Relaxed crystal structures

Ba16NiSc7Mo8O48 (Fmmm), relaxed in r2SCAN+U:
{"group": "Fmmm", "cell": {"a": 16.262, "b": 16.388, "c": 16.46}, "sites": [["Ba", "32p", 0.1236, 0.1251, 0.124], ["Ba", "32p", 0.1252, 0.1263, 0.3751], ["Ni", "4a", 0, 0, 0], ["Sc", "4b", 0, 0, 0.5], ["Sc", "8c", 0, 0.25, 0.25], ["Sc", "8d", 0.25, 0, 0.25], ["Sc", "8e", 0.25, 0.25, 0], ["Mo", "8f", 0.25, 0.25, 0.25], ["Mo", "8g", 0.248, 0, 0], ["Mo", "8h", 0, 0.2487, 0], ["Mo", "8i", 0, 0, 0.2486], ["O", "8g", 0.1316, 0, 0], ["O", "8g", 0.3682, 0, 0], ["O", "8h", 0, 0.1328, 0], ["O", "8h", 0, 0.3682, 0], ["O", "8i", 0, 0, 0.1274], ["O", "8i", 0, 0, 0.3734], ["O", "16j", 0.25, 0.25, 0.1281], ["O", "16k", 0.25, 0.1267, 0.25], ["O", "16l", 0.1321, 0.25, 0.25], ["O", "16m", 0, 0.1229, 0.2494], ["O", "16m", 0, 0.2497, 0.3774], ["O", "16n", 0.1181, 0, 0.2509], ["O", "16n", 0.2495, 0, 0.1205], ["O", "16o", 0.1227, 0.2503, 0], ["O", "16o", 0.25, 0.1197, 0]]}

Ba16PrSc7Mo8O48 (Fmmm), relaxed in r2SCAN+U:
{"group": "Fmmm", "cell": {"a": 16.382, "b": 16.53, "c": 16.609}, "sites": [["Ba", "32p", 0.1262, 0.1263, 0.3749], ["Ba", "32p", 0.1284, 0.1282, 0.1265], ["Pr", "4a", 0, 0, 0], ["Sc", "4b", 0, 0, 0.5], ["Sc", "8c", 0, 0.25, 0.25], ["Sc", "8d", 0.25, 0, 0.25], ["Sc", "8e", 0.25, 0.25, 0], ["Mo", "8f", 0.25, 0.25, 0.25], ["Mo", "8g", 0.2545, 0, 0], ["Mo", "8h", 0, 0.2542, 0], ["Mo", "8i", 0, 0, 0.2539], ["O", "8g", 0.14, 0, 0], ["O", "8g", 0.371, 0, 0], ["O", "8h", 0, 0.1399, 0], ["O", "8h", 0, 0.3703, 0], ["O", "8i", 0, 0, 0.1366], ["O", "8i", 0, 0, 0.3759], ["O", "16j", 0.25, 0.25, 0.1288], ["O", "16k", 0.25, 0.1274, 0.25], ["O", "16l", 0.1326, 0.25, 0.25], ["O", "16m", 0, 0.123, 0.2517], ["O", "16m", 0, 0.2485, 0.3774], ["O", "16n", 0.1176, 0, 0.2527], ["O", "16n", 0.2485, 0, 0.3772], ["O", "16o", 0.1224, 0.2515, 0], ["O", "16o", 0.2482, 0.378, 0]]}

Ba16FeSc7Mo8O48 (Fmmm), relaxed in r2SCAN+U:
{"group": "Fmmm", "cell": {"a": 16.298, "b": 16.423, "c": 16.436}, "sites": [["Ba", "32p", 0.1243, 0.1259, 0.1239], ["Ba", "32p", 0.125, 0.1262, 0.3752], ["Fe", "4a", 0, 0, 0], ["Sc", "4b", 0, 0, 0.5], ["Sc", "8c", 0, 0.25, 0.25], ["Sc", "8d", 0.25, 0, 0.25], ["Sc", "8e", 0.25, 0.25, 0], ["Mo", "8f", 0.25, 0.25, 0.25], ["Mo", "8g", 0.2491, 0, 0], ["Mo", "8h", 0, 0.2496, 0], ["Mo", "8i", 0, 0, 0.2483], ["O", "8g", 0.134, 0, 0], ["O", "8g", 0.3693, 0, 0], ["O", "8h", 0, 0.1351, 0], ["O", "8h", 0, 0.3691, 0], ["O", "8i", 0, 0, 0.1255], ["O", "8i", 0, 0, 0.3724], ["O", "16j", 0.25, 0.25, 0.1281], ["O", "16k", 0.25, 0.1267, 0.25], ["O", "16l", 0.1322, 0.25, 0.25], ["O", "16m", 0, 0.1227, 0.2487], ["O", "16m", 0, 0.2489, 0.3771], ["O", "16n", 0.1178, 0, 0.2492], ["O", "16n", 0.2492, 0, 0.3793], ["O", "16o", 0.1229, 0.2509, 0], ["O", "16o", 0.2493, 0.3801, 0]]}

Ba16Sc7VMo8O48 (I4/mmm), relaxed in r2SCAN+U:
{"group": "I4/mmm", "cell": {"a": 11.636, "c": 16.167}, "sites": [["Ba", "16n", 0, 0.2487, 0.3753], ["Ba", "16n", 0, 0.2497, 0.1254], ["Sc", "2a", 0, 0, 0], ["Sc", "4c", 0, 0.5, 0], ["Sc", "8f", 0.25, 0.25, 0.25], ["V", "2b", 0, 0, 0.5], ["Mo", "4d", 0, 0.5, 0.25], ["Mo", "4e", 0, 0, 0.2518], ["Mo", "8h", 0.2514, 0.2514, 0], ["O", "4e", 0, 0, 0.1321], ["O", "4e", 0, 0, 0.3697], ["O", "8g", 0, 0.5, 0.1318], ["O", "8h", 0.1287, 0.1287, 0], ["O", "8h", 0.377, 0.377, 0], ["O", "16k", 0.1227, 0.6227, 0.25], ["O", "16l", 0.1284, 0.3732, 0], ["O", "16m", 0.1227, 0.1227, 0.2499], ["O", "16m", 0.2489, 0.2489, 0.382]]}

Ba16Sc7TiMo8O48 (Fmm2), relaxed in r2SCAN+U:
{"group": "Fmm2", "cell": {"a": 16.338, "b": 16.432, "c": 16.357}, "sites": [["Ba", "16e", 0.1242, 0.1243, 0], ["Ba", "16e", 0.1249, 0.1241, 0.2508], ["Ba", "16e", 0.1251, 0.1242, 0.4989], ["Ba", "16e", 0.125, 0.125, 0.7508], ["Sc", "4a", 0, 0, 0.6243], ["Sc", "8b", 0.25, 0.25, 0.1249], ["Sc", "8c", 0, 0.2497, 0.3747], ["Sc", "8d", 0.2496, 0, 0.3749], ["Ti", "4a", 0, 0, 0.1311], ["Mo", "4a", 0, 0, 0.3765], ["Mo", "4a", 0, 0, 0.8758], ["Mo", "8b", 0.25, 0.25, 0.3751], ["Mo", "8c", 0, 0.2498, 0.1248], ["Mo", "8d", 0.25, 0, 0.1249], ["O", "4a", 0, 0, 0.2463], ["O", "4a", 0, 0, 0.497], ["O", "4a", 0, 0, 0.7573], ["O", "4a", 0, 0, 0.9929], ["O", "8b", 0.25, 0.25, 0.2518], ["O", "8b", 0.25, 0.25, 0.498], ["O", "8c", 0, 0.1215, 0.1237], ["O", "8c", 0, 0.122, 0.3729], ["O", "8c", 0, 0.1229, 0.8748], ["O", "8c", 0, 0.1291, 0.6257], ["O", "8c", 0, 0.2492, 0.2474], ["O", "8c", 0, 0.2495, 0.5019], ["O", "8d", 0.121, 0, 0.1237], ["O", "8d", 0.1226, 0, 0.8738], ["O", "8d", 0.1266, 0, 0.376], ["O", "8d", 0.1286, 0, 0.6258], ["O", "8d", 0.2472, 0, 0.0081], ["O", "8d", 0.2476, 0, 0.2417], ["O", "16e", 0.1169, 0.2478, 0.1248], ["O", "16e", 0.1323, 0.2494, 0.3748], ["O", "16e", 0.249, 0.1278, 0.875], ["O", "16e", 0.2498, 0.1224, 0.6249]]}
